Relaxed crystal structures

Ge3N4 (Cm), relaxed in r2SCAN:
{"group": "Cm", "cell": {"a": 10.217, "b": 3.095, "c": 5.828, "beta": 110.28}, "sites": [["Ge", "2a", 0.187, 0, 0.019], ["Ge", "2a", 0.5141, 0, 0.4614], ["Ge", "2a", 0.8525, 0, 0.7543], ["N", "2a", 0.0064, 0, 0.0427], ["N", "2a", 0.6694, 0, 0.7637], ["N", "2a", 0.3721, 0, 0.5913], ["N", "2a", 0.0102, 0, 0.2884]]}

GeN2 (I-4m2), relaxed in r2SCAN:
{"group": "I-4m2", "cell": {"a": 3.097, "c": 6.958}, "sites": [["Ge", "2a", 0, 0, 0], ["N", "4f", 0, 0.5, 0.1481]]}
